Relaxed surfaces of Ta3SiN (Cmcm)

Miller indices refer to the conventional cell with roughly a = 3.3 Å, b = 10.4 Å, c = 8.2 Å. A slab's termination, or an adsorbate's site, needn't be the most stable one. Unless it was free, the lattice is the bulk crystal's, which may come from another functional.

A (130) slab (10 N, 10 Si and 30 Ta atoms), relaxed in r2SCAN:
50
Lattice="7.1714 0 0 0 8.1023 0 0 0 25.6015" pbc="T T F"
Si 1.957 6.077 7.364
Ta 6.984 4.515 7.941
Ta 4.522 6.077 7.918
Ta 6.984 7.639 7.941
N 4.872 0.043 7.951
Si 0.71 2.026 8.026
N 4.872 4.008 7.951
Ta 2.771 0.448 8.316
Ta 2.771 3.603 8.316
Ta 5.336 2.026 8.495
Si 6.748 6.077 9.868
Ta 2.146 6.077 10.015
Ta 4.742 4.464 10.269
Ta 4.742 7.689 10.269
N 2.564 0.027 10.382
N 2.564 4.024 10.382
Ta 0.401 0.459 10.521
Ta 0.401 3.592 10.521
Ta 3.009 2.026 10.861
Si 5.581 2.026 10.998
Si 4.454 6.077 12.236
Ta 7.013 6.077 12.371
Ta 2.431 4.468 12.588
Ta 2.431 7.686 12.588
N 0.279 0 12.801
N 0.279 4.051 12.801
Ta 5.299 0.417 13.013
Ta 5.299 3.634 13.013
Ta 0.718 2.026 13.231
Si 3.276 2.026 13.365
Si 2.15 6.077 14.603
Ta 4.721 6.077 14.74
Ta 0.158 4.51 15.08
Ta 0.158 7.643 15.08
N 5.166 4.078 15.219
N 5.166 8.075 15.219
Ta 2.988 0.413 15.332
Ta 2.988 3.638 15.332
Ta 5.585 2.026 15.586
Si 0.982 2.026 15.734
Ta 2.394 6.077 17.107
Ta 4.959 4.499 17.286
Ta 4.959 7.654 17.286
Si 7.021 6.077 17.575
Ta 0.747 0.463 17.661
Ta 3.208 2.026 17.683
Ta 0.747 3.588 17.661
N 2.858 4.095 17.651
N 2.858 8.059 17.651
Si 5.773 2.026 18.238

A (131) slab (10 N, 10 Si and 30 Ta atoms), relaxed in r2SCAN with the first 20 atoms held:
50
Lattice="7.1714 0 0 2.2973 8.4471 0 0 0 25.691" pbc="T T F"
Ta 7.057 6.756 10.75
N 4.874 7.096 11.059
Ta 2.691 7.437 11.368
Ta 3.011 0.474 12.032
Ta 4.76 2.988 12.13
Si 5.564 0.43 12.182
N 2.577 2.535 12.204
Si 6.761 4.64 12.227
Ta 7.565 2.081 12.279
Ta 2.142 4.596 12.376
Ta 4.76 6.08 13.041
N 2.577 6.421 13.35
Ta 7.565 6.761 13.659
Ta 3.011 8.245 14.323
Ta 2.462 2.313 14.421
N 7.451 1.859 14.496
Si 4.464 3.964 14.518
Si 5.564 8.201 14.473
Ta 5.268 1.406 14.57
Ta 7.017 3.92 14.668
Si 3.187 1.884 7.402
N 7.217 3.814 7.49
Si 4.264 6.009 7.532
Ta 0.667 1.857 7.644
Ta 2.158 4.356 7.673
Ta 5.105 3.518 7.861
Ta 6.845 5.827 8.052
Ta 2.125 7.383 8.532
N 7.173 7.756 8.704
Ta 5.026 8.132 9.018
Ta 5.271 1.116 9.618
Si 0.705 1.063 9.939
N 4.891 3.216 9.945
Ta 7.088 3.624 9.885
Ta 2.716 2.738 9.955
Si 1.899 5.311 9.955
Ta 4.455 5.281 10.09
Ta 2.482 5.362 15.415
N 7.464 5.725 15.623
Ta 5.255 6.215 16.069
Ta 7.86 7.618 16.487
Ta 7.266 1.739 16.616
Ta 3.076 0.739 16.731
N 5.183 1.165 16.888
Ta 4.702 3.191 16.878
Si 3.215 7.708 16.96
Si 2.162 3.126 17.381
Ta 7.237 4.639 17.412
N 5.205 4.97 17.842
Ta 3.188 5.395 17.998
